Relaxed structures: Fm-3m LiI(100) on Immm Li2PdO2(001)

5 cells of LiI(100) on 8 of Li2PdO2(001), with [001] along [100]; the film is strained by +0.1% and +0.0% in the plane and +0.2% along its normal. The learned potential PET-MAD placed the film on the substrate, for up to three pairs of terminations. DFT then relaxed up to 6 Å on each side of the interface, with the rest of the substrate held and the rest of the film rigid, and the same atoms of each slab alone.

The interface (35 I, 115 Li, 80 O and 40 Pd atoms), relaxed in r2SCAN+rVV10:
270
Lattice="-5.9769 0 0 -2.9884 -14.9283 0 0 0 56" pbc="T T F"
Li -7.477 -13.068 6.964
Li -4.489 -13.068 6.964
Li -7.477 -9.336 6.964
Li -4.489 -9.336 6.964
Li -4.489 -5.604 6.964
Li -1.5 -5.604 6.964
Li -4.489 -1.872 6.964
Li -1.5 -1.872 6.964
O -7.473 -11.204 7.095
O -4.485 -11.204 7.095
O -4.485 -7.471 7.095
O -1.496 -7.471 7.095
O -4.485 -3.739 7.095
O -1.496 -3.739 7.095
O -4.485 -0.007 7.095
O -1.496 -0.007 7.095
Pd -5.977 -11.201 8.449
Pd -2.989 -11.201 8.449
Pd -5.977 -7.469 8.449
Pd -2.989 -7.469 8.449
Pd -5.977 -3.736 8.449
Pd -2.989 -3.736 8.449
Pd -2.989 -0.004 8.449
Pd -0.001 -0.004 8.449
O -7.472 -11.2 9.85
O -4.484 -11.2 9.85
O -4.484 -7.467 9.85
O -1.495 -7.467 9.85
O -4.484 -3.735 9.85
O -1.495 -3.735 9.85
O -4.484 -0.003 9.85
O -1.495 -0.003 9.85
Li -7.472 -13.066 10.317
Li -4.484 -13.066 10.317
Li -7.472 -9.334 10.317
Li -4.484 -9.334 10.317
Li -4.484 -5.602 10.317
Li -1.495 -5.602 10.317
Li -4.484 -1.87 10.317
Li -1.495 -1.87 10.317
Li -5.975 -11.199 11.2
Li -2.986 -11.199 11.2
Li -5.975 -7.467 11.2
Li -2.986 -7.467 11.2
Li -5.975 -3.735 11.2
Li -2.986 -3.735 11.2
Li -5.975 -0.003 11.2
Li -2.986 -0.003 11.2
O -5.977 -13.066 11.655
O -2.988 -13.066 11.655
O -5.977 -9.333 11.655
O -2.988 -9.333 11.655
O -5.977 -5.601 11.655
O -2.988 -5.601 11.655
O -5.977 -1.869 11.655
O -2.988 -1.869 11.655
Pd -7.471 -13.062 13.036
Pd -4.483 -13.062 13.036
Pd -7.471 -9.33 13.036
Pd -4.483 -9.33 13.036
Pd -4.483 -5.598 13.036
Pd -1.494 -5.598 13.036
Pd -4.483 -1.866 13.036
Pd -1.494 -1.866 13.036
O -5.977 -13.062 14.423
O -2.988 -13.062 14.423
O -5.977 -9.33 14.423
O -2.988 -9.33 14.423
O -5.977 -5.598 14.423
O -2.988 -5.598 14.423
O -5.977 -1.866 14.423
O -2.988 -1.866 14.423
Li -5.977 -11.196 14.87
Li -2.988 -11.196 14.87
Li -5.977 -7.464 14.87
Li -2.988 -7.464 14.87
Li -5.977 -3.732 14.87
Li -2.988 -3.732 14.87
Li -2.988 0 14.87
Li 0 0 14.87
Li -7.471 -13.062 15.783
Li -4.483 -13.062 15.783
Li -7.471 -9.33 15.783
Li -4.483 -9.33 15.783
Li -4.483 -5.598 15.783
Li -1.494 -5.598 15.783
Li -4.483 -1.866 15.783
Li -1.494 -1.866 15.783
O -7.471 -11.196 16.229
O -4.483 -11.196 16.229
O -4.483 -7.464 16.229
O -1.494 -7.464 16.229
O -4.483 -3.732 16.229
O -1.494 -3.732 16.229
O -4.483 0 16.229
O -1.494 0 16.229
Pd -5.977 -11.196 17.616
Pd -2.988 -11.196 17.616
Pd -5.977 -7.464 17.616
Pd -2.988 -7.464 17.616
Pd -5.977 -3.732 17.616
Pd -2.988 -3.732 17.616
Pd -2.988 0 17.616
Pd 0 0 17.616
O -7.471 -11.196 19.003
O -4.483 -11.196 19.003
O -4.483 -7.464 19.003
O -1.494 -7.464 19.003
O -4.483 -3.732 19.003
O -1.494 -3.732 19.003
O -4.483 0 19.003
O -1.494 0 19.003
Li -7.471 -13.062 19.449
Li -4.483 -13.062 19.449
Li -7.471 -9.33 19.449
Li -4.483 -9.33 19.449
Li -4.483 -5.598 19.449
Li -1.494 -5.598 19.449
Li -4.483 -1.866 19.449
Li -1.494 -1.866 19.449
Li -5.977 -11.196 20.362
Li -2.988 -11.196 20.362
Li -5.977 -7.464 20.362
Li -2.988 -7.464 20.362
Li -5.977 -3.732 20.362
Li -2.988 -3.732 20.362
Li -2.988 0 20.362
Li 0 0 20.362
O -5.977 -13.062 20.808
O -2.988 -13.062 20.808
O -5.977 -9.33 20.808
O -2.988 -9.33 20.808
O -5.977 -5.598 20.808
O -2.988 -5.598 20.808
O -5.977 -1.866 20.808
O -2.988 -1.866 20.808
Pd -7.471 -13.062 22.195
Pd -4.483 -13.062 22.195
Pd -7.471 -9.33 22.195
Pd -4.483 -9.33 22.195
Pd -4.483 -5.598 22.195
Pd -1.494 -5.598 22.195
Pd -4.483 -1.866 22.195
Pd -1.494 -1.866 22.195
O -5.977 -13.066 23.583
O -2.988 -13.076 23.587
O -5.977 -9.329 23.577
O -2.989 -9.326 23.577
O -5.977 -5.602 23.576
O -2.989 -5.606 23.577
O -5.977 -1.852 23.587
O -2.988 -1.858 23.58
Li -5.976 -14.926 24.03
Li -5.977 -11.187 24.036
Li -2.989 -11.19 24.039
Li -5.977 -3.738 24.027
Li -2.989 -3.743 24.025
Li 0 0.001 24.021
Li -5.977 -7.467 24.058
Li -2.989 -7.466 24.058
Li -7.467 -13.044 24.925
Li -4.487 -13.044 24.926
Li -7.473 -9.324 24.933
Li -4.481 -9.324 24.933
Li -4.485 -5.609 24.927
Li -1.493 -5.608 24.927
Li -4.477 -1.881 24.917
Li -1.499 -1.881 24.919
O -7.484 -11.196 25.371
O -4.472 -11.197 25.371
O -7.462 -7.465 25.39
O -4.495 -7.465 25.39
O -4.479 -3.733 25.359
O -1.5 -3.733 25.359
O -4.446 -0.001 25.433
O -1.53 0 25.433
Pd -5.976 -14.911 26.846
Pd -2.988 -14.926 26.779
Pd -5.978 -11.177 26.759
Pd -2.989 -11.173 26.785
Pd -5.978 -7.469 26.806
Pd -2.99 -7.464 26.785
Pd -2.989 -3.76 26.761
Pd -5.978 -3.748 26.754
O -7.446 -11.143 28.126
O -4.51 -11.146 28.125
O -4.492 -3.777 28.109
O -1.487 -3.777 28.11
O -7.533 -14.911 28.21
O -4.419 -14.908 28.212
O -4.461 -7.467 28.155
O -1.518 -7.466 28.153
Li -4.507 -1.937 28.261
Li -1.47 -1.937 28.275
Li -7.342 -12.965 28.38
Li -4.623 -12.965 28.396
Li -4.438 -5.623 28.426
Li -1.554 -5.622 28.424
Li -7.508 -9.304 28.475
Li -4.459 -9.307 28.476
Li -2.983 -14.821 29.483
I -6.003 -13.646 31.011
I -3.011 -10.502 31.121
I -3.009 -4.809 31.131
I -5.999 -1.993 31.106
I -5.998 -7.698 31.235
Li -6.008 -10.798 31.376
Li -3.014 -7.696 31.39
Li -5.998 -4.846 31.492
Li -3.011 -1.546 31.505
Li -6.003 -13.619 34.127
Li -3.014 -10.746 34.05
I -3.013 -13.685 34.18
I -6.001 -10.696 34.206
Li -6.002 -7.731 34.158
Li -3.013 -4.794 34.169
I -3.013 -1.749 34.209
I -3.012 -7.697 34.262
I -6.001 -4.696 34.252
Li -6.002 -1.611 34.265
I -6.003 -13.676 37.189
Li -3.014 -13.676 37.189
Li -6.003 -10.691 37.189
I -3.014 -10.691 37.189
I -6.003 -7.705 37.189
Li -3.014 -7.705 37.189
Li -6.003 -4.719 37.189
I -3.014 -4.719 37.189
I -6.003 -1.734 37.189
Li -3.014 -1.734 37.189
Li -6.003 -13.676 40.179
I -3.014 -13.676 40.179
I -6.003 -10.691 40.179
Li -3.014 -10.691 40.179
Li -6.003 -7.705 40.179
I -3.014 -7.705 40.179
I -6.003 -4.719 40.179
Li -3.014 -4.719 40.179
Li -6.003 -1.734 40.179
I -3.014 -1.734 40.179
I -6.003 -13.676 43.168
Li -3.014 -13.676 43.168
Li -6.003 -10.691 43.168
I -3.014 -10.691 43.168
I -6.003 -7.705 43.168
Li -3.014 -7.705 43.168
Li -6.003 -4.719 43.168
I -3.014 -4.719 43.168
I -6.003 -1.734 43.168
Li -3.014 -1.734 43.168
I -3.01 -13.675 46.085
I -5.998 -10.69 46.085
I -3.01 -7.704 46.085
I -5.998 -4.718 46.085
I -3.01 -1.733 46.085
Li -5.988 -13.666 46.215
Li -2.999 -10.68 46.215
Li -5.988 -7.694 46.215
Li -2.999 -4.709 46.215
Li -5.988 -1.723 46.215
Li -3.013 -13.671 48.88
Li -6.002 -10.685 48.88
Li -3.013 -7.7 48.88
Li -6.002 -4.714 48.88
Li -3.013 -1.728 48.88
I -6.001 -13.676 49.142
I -3.012 -10.69 49.142
I -6.001 -7.705 49.142
I -3.012 -4.719 49.142
I -6.001 -1.733 49.142

The strained slab of Fm-3m LiI(100) alone (35 I and 35 Li atoms), relaxed in r2SCAN+rVV10:
70
Lattice="-5.9769 0 0 -2.9884 -14.9283 0 0 0 32" pbc="T T F"
I -6.01 -13.681 7.025
I -3.021 -10.697 7.029
I -6.005 -7.711 7.029
I -3.013 -4.724 7.028
I -6.009 -1.74 7.027
Li -3.022 -13.662 7.297
Li -6.014 -10.676 7.307
Li -3.024 -7.691 7.304
Li -6.009 -4.699 7.301
Li -3.027 -1.726 7.306
Li -6.004 -13.676 9.931
Li -3.018 -10.685 9.946
Li -6.007 -7.705 9.94
Li -6.008 -1.739 9.94
Li -3.019 -4.715 9.952
I -3.013 -13.68 10.091
I -6.006 -10.696 10.095
I -3.018 -7.71 10.096
I -6.006 -4.724 10.096
I -3.018 -1.739 10.095
I -6.009 -13.682 13.021
Li -3.021 -13.682 13.021
Li -6.009 -10.696 13.021
I -3.021 -10.696 13.021
I -6.009 -7.71 13.021
Li -3.021 -7.71 13.021
Li -6.009 -4.725 13.021
I -3.021 -4.725 13.021
I -6.009 -1.739 13.021
Li -3.021 -1.739 13.021
Li -6.009 -13.682 16.011
I -3.021 -13.682 16.011
I -6.009 -10.696 16.011
Li -3.021 -10.696 16.011
Li -6.009 -7.71 16.011
I -3.021 -7.71 16.011
I -6.009 -4.725 16.011
Li -3.021 -4.725 16.011
Li -6.009 -1.739 16.011
I -3.021 -1.739 16.011
I -6.009 -13.682 19.001
Li -3.021 -13.682 19.001
Li -6.009 -10.696 19.001
I -3.021 -10.696 19.001
I -6.009 -7.71 19.001
Li -3.021 -7.71 19.001
Li -6.009 -4.725 19.001
I -3.021 -4.725 19.001
I -6.009 -1.739 19.001
Li -3.021 -1.739 19.001
I -3.016 -13.681 21.918
I -6.004 -10.695 21.918
I -3.016 -7.71 21.918
I -6.004 -4.724 21.918
I -3.016 -1.738 21.918
Li -5.994 -13.671 22.048
Li -3.005 -10.686 22.048
Li -5.994 -7.7 22.048
Li -3.005 -4.714 22.048
Li -5.994 -1.729 22.048
Li -3.019 -13.677 24.712
Li -6.008 -10.691 24.712
Li -3.019 -7.705 24.712
Li -6.008 -4.72 24.712
Li -3.019 -1.734 24.712
I -6.007 -13.681 24.975
I -3.019 -10.696 24.975
I -6.007 -7.71 24.975
I -3.018 -4.724 24.975
I -6.007 -1.739 24.975
